Relaxed structures: amorphous In72Ga18Zn10 oxide

A learned potential made each cell by melting and quenching, and DFT then relaxed it at 0 K.

A cell of the glass, with its volume free (Ga7In29O58Zn4), relaxed in r2SCAN+rVV10:
98
Lattice="10.822 0 0 0 10.822 0 0 0 10.822" pbc="T T T"
In 8.234 4.1 0.129
In 7.853 0.683 0.393
In 5.142 3.263 0.533
O 3.267 7.684 0.476
In 9.175 8.557 0.456
O 0.763 5.315 0.755
O 0.495 8.692 0.778
O 3.962 5.015 0.866
In 0.398 0.257 1.141
O 8.777 6.692 1.304
O 6.744 2.212 1.423
O 5.895 7.259 1.404
O 7.599 9.664 1.518
O 4.184 10.343 1.499
In 2.224 3.911 1.577
O 0.981 2.253 1.998
O 3.811 2.527 1.964
O 9.115 3.912 1.972
O 9.455 0.96 2.134
In 2.118 8.314 2.163
In 10.334 5.75 2.429
In 5.611 9.171 2.416
In 4.546 6.046 2.597
Ga 7.43 6.671 2.58
O 1.624 10.278 2.846
In 3.293 0.814 2.99
Ga 10.272 2.558 3.05
O 6.43 5.112 2.995
In 7.215 3.149 3.157
Zn 8.534 10.256 3.156
O 0.986 6.995 3.304
O 3.848 7.894 3.366
O 3.07 4.873 3.502
O 6.79 7.995 3.756
O 0.268 4.28 3.916
O 9.811 9.038 3.882
O 8.825 6.285 4.094
O 4.761 10.424 4.072
O 7.566 0.453 4.397
O 8.829 2.98 4.395
O 10.784 1.266 4.743
O 2.887 1.922 4.714
In 0.587 10.089 4.732
O 5.932 2.772 4.802
In 4.014 3.618 4.912
In 1.658 5.723 4.853
Zn 5.85 0.689 5.228
Ga 9.524 7.784 5.247
In 3.771 8.912 5.213
In 9.523 4.678 5.462
In 6.665 6.889 5.5
In 8.84 1.285 5.722
O 5.195 5.345 5.708
O 2.325 10.191 5.844
In 1.317 2.346 6.031
O 10.705 6.371 6.022
O 2.491 7.243 6.149
O 2.489 4.207 6.336
Ga 6.452 3.865 6.367
O 10.644 8.902 6.406
O 5.186 8.09 6.475
O 7.734 5.221 6.612
O 8.164 7.862 6.573
O 10.48 3.388 6.793
O 6.041 0.134 7.04
O 7.649 2.53 7.033
Zn 4.12 6.502 7.027
Ga 0.926 7.484 7.22
O 5.065 3.113 7.33
O 9.668 0.716 7.543
Zn 2.46 10.404 7.764
O 1.989 1.527 7.868
In 5.876 9.252 8.198
In 3.464 3.883 8.314
In 8.223 6.56 8.34
In 9.319 2.686 8.364
In 10.044 9.754 8.391
In 6.191 1.644 8.469
O 1.227 8.957 8.5
O 0.949 6.255 8.747
O 3.922 5.861 8.762
O 3.889 9.638 8.797
O 6.451 7.448 9.058
O 9.286 4.937 9.302
O 9.339 8.029 9.278
Ga 1.462 1.998 9.582
O 4.478 2.112 9.738
O 7.827 2.305 9.802
Ga 0.395 4.751 9.804
O 6.305 10.735 9.849
O 10.652 2.813 9.94
O 2.132 3.732 9.864
In 1.668 7.672 10.081
In 4.102 0.1 10.395
O 6.37 4.745 10.442
In 5.069 6.492 10.39
O 9.644 10.548 10.446
O 1.941 0.543 10.567

A cell of the glass, with its volume free (Ga8In30O61Zn4), relaxed in r2SCAN+rVV10:
103
Lattice="10.9615 0 0 0 10.9615 0 0 0 10.9615" pbc="T T T"
In 9.353 5.738 0.002
O 8.123 9.872 0.417
O 0.228 6.469 0.522
O 4.987 7.534 0.733
O 0.636 3.6 0.939
O 8.654 1.509 1.053
O 3.168 10.005 1.149
O 6.559 3.745 1.208
O 2.63 6.433 1.298
In 6.836 8.507 1.303
In 4.413 3.327 1.398
Ga 1.292 7.899 1.362
In 9.761 10.737 1.492
Ga 4.661 10.842 1.742
O 0.751 0.533 1.822
O 8.817 5.087 1.9
O 10.767 8.898 2.007
In 9.1 3.089 2.24
In 1.067 5.173 2.234
O 5.175 1.57 2.318
O 4.729 5.161 2.517
In 6.825 5.364 2.523
Zn 1.065 2.278 2.571
Zn 3.966 7.227 2.595
O 6.009 9.929 2.644
O 2.874 2.835 2.785
O 7.468 7.382 2.94
O 2.233 8.279 3.076
O 10.79 3.567 3.423
In 1.397 10.218 3.391
O 8.914 10.252 3.408
In 9.537 8.01 3.523
O 10.872 6.42 3.64
O 3.325 10.93 3.745
Ga 3.994 1.75 3.844
In 7.113 0.374 3.883
O 8.003 2.33 3.881
O 2.125 5.355 4.184
O 0.47 0.964 4.472
O 4.588 7.112 4.456
In 4.156 5.005 4.6
O 6.656 5.11 4.609
In 1.627 7.371 4.897
O 5.398 0.867 4.996
O 0.233 9.112 4.951
In 0.176 4.728 5.125
In 6.63 7.255 5.112
O 4.125 3.017 5.221
In 9.866 10.716 5.344
O 8.651 7.712 5.404
In 7.795 3.603 5.481
In 4.133 10.184 5.567
O 7.942 0.082 5.879
Ga 1.184 1.535 6.094
O 5.716 8.936 6.118
O 9.411 4.467 6.42
O 2.797 8.611 6.381
O 2.65 0.499 6.482
O 1.041 3.304 6.472
O 0.639 6.354 6.466
Ga 5.053 1.982 6.554
O 3.746 5.481 6.762
O 6.526 3.084 6.976
In 9.83 7.313 7.044
O 10.935 0.41 7.146
O 6.276 6.357 7.191
In 4.338 7.492 7.313
Zn 2.455 4.175 7.472
In 6.918 10.134 7.475
O 5.216 0.419 7.615
In 1.553 9.925 7.573
In 5.327 4.541 7.859
O 3.953 2.893 7.962
O 8.238 8.437 8.072
In 10.29 4.148 8.319
O 0.123 8.571 8.321
O 5.461 8.639 8.84
O 8.27 0.137 8.906
Zn 10.053 1.001 8.883
O 10.022 6.199 8.888
O 1.402 4.766 9.039
In 6.882 7.112 9.061
O 2.856 10.433 9.142
In 4.225 1.214 9.324
O 0.131 2.516 9.264
O 3.331 6.99 9.308
In 1.118 6.884 9.442
In 9.324 9.197 9.677
O 8.562 4.155 9.807
O 5.794 5.353 9.781
O 6.046 2.297 9.889
Ga 1.627 3.353 10.347
In 3.932 8.97 10.318
Ga 6.86 3.86 10.381
O 10.598 10.693 10.361
O 2.653 1.787 10.621
In 7.221 0.746 10.655
O 1.657 8.609 10.661
O 3.468 4.241 10.778
O 8.033 7.362 10.767
O 5.312 10.791 10.847
Ga 3.938 6.022 10.852
In 1.646 10.899 10.911

A cell of the glass, with its volume free (Ga7In29O58Zn4), relaxed in r2SCAN+rVV10:
98
Lattice="10.8861 0 0 0 10.8861 0 0 0 10.8861" pbc="T T T"
O 0.636 10.031 0.38
O 3.219 6.337 0.513
O 3.884 8.859 0.498
O 0.708 4.681 0.564
O 2.07 1.613 0.672
Ga 7.688 2.665 0.745
In 0.021 1.481 0.937
O 9.454 3.019 0.978
In 4.48 4.565 1.013
O 8.241 6.069 1.461
O 9.2 8.867 1.553
O 6.42 3.697 1.669
O 6.374 9.451 1.685
O 7.271 1.236 1.829
O 4.497 0.734 1.92
Ga 4.487 9.748 2.033
Zn 3.305 7.073 2.392
In 0.503 4.56 2.546
In 0.387 9.583 2.46
O 10.079 0.395 2.559
In 8.102 10.435 2.637
In 2.658 1.541 2.717
O 4.801 5.804 2.719
O 2.361 10.173 2.681
O 3.941 3.261 2.83
O 0.758 2.535 2.902
In 6.825 5.414 2.852
In 9.052 7.255 2.965
In 5.809 2.121 3.08
O 0.156 7.717 3.222
O 4.204 8.548 3.45
O 2.066 5.762 3.47
O 9.945 5.3 3.879
O 7.301 7.048 4.109
In 3.777 4.82 4.334
O 7.241 9.939 4.438
In 10.844 1.366 4.526
O 8.71 1.723 4.627
O 6.904 4.256 4.598
O 2.519 1.067 4.754
In 2.652 9.81 4.766
O 0.364 10.238 4.84
In 0.646 6.688 4.935
In 5.779 8.47 4.926
O 5.639 1.524 5.027
In 8.963 3.758 5.095
O 4.607 6.423 5.566
In 7.373 0.613 5.836
O 10.836 3.055 5.77
O 3.467 3.761 6.021
O 1.868 8.28 6.002
O 4.331 9.78 6.011
In 3.886 1.716 6.198
In 6.62 5.74 6.151
O 10.004 7.397 6.324
O 1.436 5.744 6.532
In 10.818 9.277 6.627
O 6.594 7.724 6.76
O 8.537 4.843 6.856
In 1.498 3.748 7.01
O 8.894 10.272 6.957
In 3.179 6.849 7.061
O 2.149 1.883 7.482
O 7.926 1.996 7.573
O 6.297 10.623 7.673
O 6.125 4.676 7.95
In 9.982 6.069 7.926
Zn 4.408 9.867 7.937
O 4.884 2.164 8.026
In 7.573 8.924 8.047
Ga 7.731 3.798 8.347
In 9.379 0.711 8.539
O 3.237 5.22 8.517
O 0.207 10.118 8.538
Ga 4.562 3.932 8.615
Ga 6.367 1.321 8.735
O 0.401 4.623 8.702
Zn 1.39 0.878 8.835
O 3.728 8.057 8.751
O 8.921 7.588 9.107
O 3.088 10.764 9.205
O 8.723 4.915 9.489
O 10.686 1.813 9.674
O 0.825 7.552 9.774
O 7.212 2.644 9.851
O 6.389 8.307 9.882
O 8.369 10.277 9.931
In 1.776 5.671 10.015
In 2.19 9.109 10.095
O 5.697 0.381 10.209
Zn 10.249 3.847 10.245
O 4.153 3.288 10.342
Ga 4.653 7.426 10.335
In 7.609 6.438 10.421
In 10.037 8.892 10.352
O 5.647 5.876 10.616
In 3.881 1.241 10.666
Ga 6.714 9.895 10.837

A cell of the glass, with its volume free (Ga8In30O61Zn4), relaxed in r2SCAN+rVV10:
103
Lattice="11.0235 0 0 0 11.0235 0 0 0 11.0235" pbc="T T T"
O 1.025 10.442 0.012
O 10.964 4.26 0.115
O 1.813 2.214 0.384
O 7.327 2.402 0.567
O 3.298 4.541 0.561
O 3.5 9.312 0.568
O 4.214 1.392 0.85
In 9.266 2.977 0.822
O 6.126 5.332 0.79
Ga 2.542 7.7 1.034
O 6.897 7.977 0.951
In 10.71 9.305 1.002
In 2.544 0.225 1.133
O 9.832 7.321 1.202
O 6.368 10.482 1.365
O 9.142 10.502 1.549
In 1.35 3.87 1.74
In 6.004 1.534 1.934
In 5.158 8.79 2.026
O 8.768 4.59 2.142
In 7.634 6.308 2.06
O 3.891 7.073 2.102
O 1.156 8.144 2.159
In 4.549 5.1 2.261
O 10.584 2.63 2.468
O 1.233 11.02 2.699
O 5.294 3.253 2.953
Zn 10.45 0.784 3.101
O 0.185 5.431 3.142
Ga 10.523 7.181 3.109
In 7.82 9.903 3.053
O 2.69 4.164 3.317
O 3.676 9.745 3.302
O 8.687 7.509 3.504
Ga 9.63 3.845 3.635
O 6.317 5.851 3.699
O 6.572 0.638 3.77
O 6.285 8.817 3.944
In 2.176 8.482 4.103
Ga 2.027 0.4 4.324
Zn 6.558 3.998 4.325
O 9.147 10.879 4.301
O 8.141 2.937 4.353
Zn 3.908 2.991 4.424
O 0.073 8.392 4.432
O 3.646 1.113 4.67
In 5.081 10.514 4.76
O 0.402 1.049 4.886
In 1.434 5.079 4.879
O 2.806 6.699 4.957
In 7.367 7.185 5.133
O 10.537 3.856 5.247
In 7.837 1.23 5.513
O 1.826 10.035 5.615
In 10.461 10.015 5.672
O 5.166 3.846 5.799
O 2.08 3.445 6.061
O 0.113 6.158 6.229
O 8.184 5.443 6.257
O 4.35 9.115 6.321
O 6.333 0.062 6.474
In 0.303 2.253 6.504
O 8.246 8.727 6.463
In 4.005 6.913 6.622
Ga 9.863 4.901 6.719
O 9.535 0.828 6.843
O 6.053 7.032 6.793
In 3.079 10.59 7.234
In 3.652 3.386 7.396
In 6.525 4.727 7.381
In 6.278 9.169 7.416
O 7.171 2.618 7.493
O 10.93 8.996 7.483
O 3.917 1.373 7.572
Ga 0.696 7.269 7.555
O 2.371 6.787 7.924
O 10.278 3.527 7.964
O 4.496 5.214 8.021
O 1.04 1.14 8.203
In 9.059 8.221 8.313
In 5.767 1.153 8.464
In 8.798 1.844 8.545
O 10.324 6.6 8.739
O 2.284 9.475 8.768
O 4.979 10.147 8.865
In 0.391 10.41 9.1
O 2.454 3.689 9.18
O 7.215 8.447 9.248
O 7.506 0.349 9.277
O 7.284 5.156 9.32
In 0.659 2.764 9.635
O 5.057 2.853 9.634
In 3.099 5.683 9.619
Ga 3.786 9.093 9.753
O 4.389 7.349 9.913
O 9.724 9.39 9.998
In 6.35 6.792 10.24
O 9.947 1.786 10.254
Zn 6.486 3.821 10.563
In 10.7 6.239 10.729
O 1.668 6.822 10.72
Ga 3.559 2.827 10.772
In 7.73 10.013 10.818
